Relaxed structures from a DFT study of one Pt atom on free-standing monolayer 1T-SnS2 with two S vacancies, one in each face and as close as they can be

They can include metastable forms and reference structures, such as a clean host or a free molecule. Learned potentials proposed many of the starting structures, and made any amorphous part.

A slab (PtS30Sn16), relaxed in r2SCAN+rVV10:
47
Lattice="14.6204 0 0 -7.3102 12.6617 0 0 0 17" pbc="T T F"
S 0.969 2.852 6.761
S -4.358 12.079 6.761
S 11.764 2.642 6.981
S -0.931 5.82 7.017
S -2.738 8.95 7.017
S 8.169 8.871 6.982
S 10.021 5.788 7.072
S 2.812 5.85 7.06
S 0.943 8.988 7.081
S -0.84 12.175 7.061
S 8.239 2.622 7.188
S 6.388 5.829 7.188
S 4.546 9.039 7.198
S 2.788 12.083 7.198
S 4.516 2.61 7.255
Sn -0.793 1.817 8.046
Sn -6.135 11.071 8.046
Sn 0.956 4.766 8.432
Sn -2.707 11.109 8.433
Sn -2.741 4.771 8.498
Sn -4.552 7.907 8.498
Sn -0.926 7.909 8.486
Sn 6.403 1.593 8.638
Sn 8.221 4.749 8.613
Sn 4.579 4.752 8.638
Sn 2.694 7.853 8.579
Sn 0.836 11.073 8.579
Sn 10.105 1.549 8.664
Sn 6.392 7.98 8.665
Sn 2.665 1.541 8.76
Sn 4.255 10.9 8.856
Pt 6.498 12.196 9.123
S -0.876 3.582 9.825
S -4.648 10.117 9.825
S 10.12 3.718 10.034
S 0.845 6.8 9.971
S -2.752 6.854 9.977
S 8.278 6.908 10.035
S -1.001 9.997 9.971
S 4.708 0.407 10.068
S 8.253 0.502 10.078
S 6.425 3.712 10.108
S 2.704 3.877 10.067
S 4.559 6.9 10.078
S 11.836 0.401 10.239
S 2.49 9.881 10.18
S 6.263 10.054 10.239

A slab (PtS30Sn16), relaxed in r2SCAN+rVV10:
47
Lattice="14.6204 0 0 -7.3102 12.6617 0 0 0 17" pbc="T T F"
S 4.672 8.597 6.436
S 2.463 12.283 6.408
S 11.79 2.739 6.538
S 0.994 2.762 6.505
S 0.869 8.947 6.643
S 4.542 2.519 6.732
S 2.778 5.756 6.672
S -0.94 5.874 6.659
S 8.217 2.608 6.779
S 6.426 5.752 6.783
S 10.032 5.865 6.764
S 8.291 8.98 6.863
S -2.795 9.122 6.94
S -1.096 12.054 6.895
Sn 4.604 11.043 7.194
Sn -0.933 1.903 7.792
Sn 2.818 7.932 8.04
S -5.834 12.098 7.966
Sn 2.692 1.623 8.122
Sn 0.923 4.837 8.091
Sn 11.827 4.818 8.141
Sn 0.99 11.069 8.075
Sn 6.421 1.535 8.245
Sn 10.107 1.514 8.172
Sn 8.225 4.73 8.237
Sn 4.607 4.752 8.197
Sn -0.886 7.904 8.198
Sn 6.504 8.013 8.228
Sn 9.975 7.949 8.315
Sn -2.574 10.924 8.701
Pt 6.484 12.242 8.661
S 3.063 10.157 9.19
S -0.877 3.698 9.5
S 8.261 0.461 9.639
S 2.659 3.619 9.614
S 10.09 3.656 9.626
S 1.004 6.881 9.589
S 4.577 6.888 9.604
S 4.442 0.519 9.725
S 11.855 0.528 9.689
S 6.334 3.623 9.696
S -2.685 6.811 9.667
S 8.206 6.799 9.762
S -0.606 9.937 9.8
S 6.417 10.079 9.867
S -4.224 9.723 10.15
Sn -6.151 11.448 10.592

A slab (PtS30Sn16), relaxed in r2SCAN+rVV10:
47
Lattice="14.6204 0 0 -7.3102 12.6617 0 0 0 17" pbc="T T F"
S 1.023 2.678 6.491
S 4.706 2.69 6.585
S 11.745 2.625 6.671
S -0.955 5.793 6.705
S 2.748 5.833 6.716
S 8.253 2.65 6.759
S 6.402 5.872 6.775
S 10.02 5.853 6.812
S -2.785 8.992 6.84
S 0.859 8.961 6.817
S -1.012 12.119 6.823
S 4.519 9.111 6.907
S 8.167 9.177 6.93
S -4.759 12.022 6.903
S 2.74 12.059 6.887
Sn 2.859 1.654 7.813
Sn 13.748 1.262 7.882
Sn 0.871 4.668 8.082
Sn 6.44 1.615 8.162
Sn 11.877 4.669 8.178
Sn 4.577 4.797 8.172
Sn 8.226 4.779 8.245
Pt 8.048 11.299 8.183
Sn 10.052 1.585 8.26
Sn -0.967 7.861 8.261
Sn 2.68 7.869 8.261
Sn 6.398 7.987 8.273
Sn 9.97 7.958 8.328
Sn -2.803 11.031 8.347
Sn 0.828 11.06 8.289
Sn 4.323 11.004 8.614
S -0.847 3.406 9.458
S 2.722 3.574 9.505
S 6.492 10.278 9.616
S 4.321 0.544 9.682
S 8.137 0.539 9.71
S 6.348 3.689 9.654
S 10.036 3.691 9.702
S -2.726 6.734 9.699
S 0.871 6.715 9.657
S 4.556 6.862 9.706
S -0.912 10.011 9.749
S 11.749 0.503 9.788
S 8.151 6.834 9.775
S 2.561 9.9 9.891
S -4.246 9.85 10.099
Sn -5.563 12.037 10.509

A slab (PtS30Sn16), relaxed in r2SCAN+rVV10:
47
Lattice="14.6204 0 0 -7.3102 12.6617 0 0 0 17" pbc="T T F"
S 0.984 2.699 6.712
S 4.815 2.782 6.684
S -4.482 12.168 6.711
S -0.913 5.824 6.873
S 2.794 5.823 6.859
S 4.758 8.714 6.916
S -2.725 8.962 6.873
S 0.996 9.018 6.902
S -0.872 12.174 6.859
S 2.613 12.429 6.916
S 11.844 2.637 7.042
S 8.319 2.715 7.021
S 10.084 5.824 7.018
S 6.508 5.851 7.021
S 8.204 8.942 7.042
Pt 4.196 10.866 6.961
Sn 2.96 1.711 7.834
Sn 6.452 1.618 8.349
Sn 0.95 4.741 8.253
Sn 4.625 4.783 8.349
Sn -0.868 7.942 8.326
Sn -2.73 11.117 8.252
Sn -0.889 1.554 8.402
Sn -2.688 4.778 8.437
Sn -4.518 7.949 8.436
Sn 2.784 7.894 8.375
Sn -6.411 11.119 8.401
Sn 0.916 11.129 8.375
Sn 8.265 4.775 8.505
Sn 10.059 1.651 8.604
Sn 6.457 7.89 8.605
Sn 4.53 11.059 9.431
S 4.442 0.61 9.633
S 2.748 3.545 9.633
S -0.805 3.734 9.819
S 0.943 6.824 9.772
S -4.48 10.1 9.818
S -0.931 10.07 9.771
S 8.135 0.557 9.918
S 6.378 3.685 9.872
S 4.548 6.77 9.918
S -2.662 6.907 9.858
S 10.104 3.768 9.992
S 8.313 6.871 9.992
S 2.512 9.893 10.09
S 11.673 0.616 10.316
S 6.368 9.805 10.316

A slab (PtS30Sn16), relaxed in r2SCAN+rVV10:
47
Lattice="14.6204 0 0 -7.3102 12.6617 0 0 0 17" pbc="T T F"
S 0.985 2.727 6.619
S 11.882 2.59 6.714
S 4.742 2.721 6.658
S 8.29 2.621 6.819
S -0.944 5.854 6.799
S 2.771 5.854 6.831
S 6.443 5.906 6.915
S 10.026 5.907 6.872
S 0.884 8.943 6.884
S -0.974 12.098 6.885
S 2.851 12.072 6.884
S 4.59 8.905 6.999
S -2.869 9.052 6.966
S -4.908 12.135 7.116
S 8.005 9.313 7.217
Pt 7.368 11.643 7.661
Sn 2.9 1.729 7.914
Sn 13.706 1.444 7.997
Sn -2.728 4.733 8.238
Sn 0.916 4.747 8.183
Sn 10.102 1.516 8.293
Sn 6.467 1.563 8.261
Sn 8.256 4.745 8.288
Sn 4.611 4.786 8.267
Sn 0.959 11.06 8.317
Sn -0.946 7.929 8.355
Sn 2.733 7.922 8.395
Sn 4.811 11.061 8.428
Sn 9.97 8.014 8.459
Sn -2.821 11.101 8.469
Sn 6.374 7.938 8.568
S -0.816 3.477 9.566
S 2.721 3.563 9.614
S 4.505 0.643 9.69
S 6.408 3.662 9.721
S 10.107 3.664 9.71
S 8.236 0.527 9.759
S 11.907 0.578 9.794
S -2.723 6.788 9.775
S 0.886 6.784 9.765
S -0.893 10.037 9.81
S 2.765 10.044 9.798
S 4.505 6.728 9.873
S 8.251 6.792 9.875
S -4.398 9.916 10.129
Sn -6.581 11.397 10.214
S 6.125 9.715 10.381

A slab (PtS30Sn16), relaxed in r2SCAN+rVV10:
47
Lattice="14.6204 0 0 -7.3102 12.6617 0 0 0 17" pbc="T T F"
S 0.843 2.746 6.562
S -4.512 12.022 6.562
S 11.639 2.733 6.813
S 8.184 8.717 6.814
S -0.93 5.849 6.861
S 10.028 5.793 6.93
S 2.81 5.917 6.869
S -2.712 8.936 6.862
S -0.784 12.14 6.869
S 4.428 2.559 7.029
S 8.225 2.602 7.022
S 6.364 5.826 7.023
S 1.085 9.07 6.96
S 4.817 9.342 7.192
S 3.187 12.165 7.193
Pt 5.593 11.672 7.471
Sn 13.621 1.605 7.749
Sn 8.2 10.998 7.751
Sn 0.927 4.713 8.2
Sn -2.767 11.112 8.201
Sn -2.742 4.763 8.348
Sn -4.559 7.91 8.349
Sn 6.348 1.576 8.396
Sn 4.537 4.714 8.396
Sn 8.196 4.734 8.427
Sn -0.888 7.931 8.351
Sn 2.559 1.48 8.549
Sn 2.774 7.931 8.456
Sn 0.943 11.102 8.456
Sn 10.093 1.578 8.589
Sn 6.411 7.955 8.59
S -0.882 3.409 9.566
S -4.801 10.197 9.567
S 4.663 0.387 9.83
S 2.664 3.848 9.829
S 0.881 6.803 9.773
S -2.729 6.867 9.825
S -0.98 10.026 9.773
Sn 4.637 11.12 9.794
S 8.202 0.517 9.898
S 6.372 3.682 9.895
S 10.084 3.753 9.899
S 4.546 6.848 9.898
S 8.29 6.859 9.9
S 2.544 9.912 10.161
S 11.743 0.74 10.436
S 6.509 9.802 10.438

A slab (PtS30Sn16), relaxed in r2SCAN+rVV10:
47
Lattice="14.6204 0 0 -7.3102 12.6617 0 0 0 17" pbc="T T F"
S -4.455 12.213 6.572
S 4.782 2.776 6.697
S 4.7 8.679 6.817
S 8.2 8.773 6.801
S -2.724 8.931 6.802
S -0.88 12.177 6.836
S 0.869 2.614 6.908
S -0.932 5.757 6.947
S 2.743 5.774 6.879
S 0.955 9.011 6.891
Pt 4.175 10.848 6.932
S 8.344 2.679 7.044
S 10.117 5.72 7.015
S 6.482 5.791 6.98
S 2.606 12.416 6.97
S 12.059 2.457 7.353
Sn 2.93 1.705 7.861
Sn 8.053 11.11 7.866
Sn -2.789 11.108 8.158
Sn 6.431 1.61 8.341
Sn -4.557 7.942 8.322
Sn -0.903 7.93 8.323
Sn 2.758 7.886 8.336
Sn 0.936 4.73 8.361
Sn 4.605 4.781 8.357
Sn 0.873 11.116 8.379
Sn -2.694 4.748 8.542
Sn 8.252 4.757 8.491
Sn 6.441 7.885 8.478
Sn 10.055 1.622 8.686
Sn -0.755 1.561 8.998
Sn 4.505 11.034 9.401
S -4.719 10.206 9.538
S 4.391 0.582 9.6
S 2.773 3.573 9.695
S -1.014 10.074 9.739
S 0.932 6.869 9.787
S -2.737 6.971 9.846
S 8.078 0.535 9.939
S 6.364 3.677 9.866
S 4.556 6.815 9.869
S 8.287 6.897 9.903
S 10.055 3.761 10.049
S -0.828 3.91 10.067
S 2.492 9.872 10.072
S 6.448 9.864 10.127
S 11.608 0.537 10.428

A slab (PtS30Sn16), relaxed in r2SCAN+rVV10:
47
Lattice="14.6204 0 0 -7.3102 12.6617 0 0 0 17" pbc="T T F"
S -4.443 12.142 6.62
S 4.739 2.736 6.661
S 8.195 8.984 6.715
S 6.426 5.857 6.82
S -2.701 8.906 6.801
S -0.844 12.123 6.833
S 8.346 2.617 6.914
S 10.14 5.718 6.873
S 2.691 5.757 6.889
S 0.887 8.944 6.887
S 4.58 9.082 6.886
S -0.894 5.64 6.969
S 2.708 12.171 6.999
S 0.757 2.333 7.119
S 12.08 2.265 7.218
Pt 13.779 0.548 7.66
Sn 2.959 1.636 7.916
Sn 8.115 11.137 7.996
Sn -4.565 7.922 8.239
Sn -2.731 11.07 8.185
Sn 6.461 1.589 8.268
Sn 4.599 4.807 8.265
Sn 8.248 4.767 8.289
Sn 2.758 7.95 8.32
Sn 6.375 7.979 8.294
Sn -0.906 7.866 8.358
Sn 0.928 11.056 8.397
Sn 4.685 11.287 8.429
Sn 11.937 4.616 8.461
Sn 0.904 4.657 8.473
Sn 10.072 1.541 8.565
S 4.458 0.564 9.616
S -4.696 10.206 9.566
S 2.819 3.568 9.693
S 6.388 3.707 9.723
S 8.238 6.91 9.71
S -2.783 6.899 9.777
S 0.947 6.859 9.813
S 4.586 6.857 9.763
S -0.982 10.027 9.767
S 2.782 10.023 9.8
S 6.466 10.012 9.795
S 8.092 0.527 9.874
S 10.018 3.737 9.874
S -0.912 3.884 10.133
Sn -0.721 1.252 10.212
S 11.486 0.433 10.38
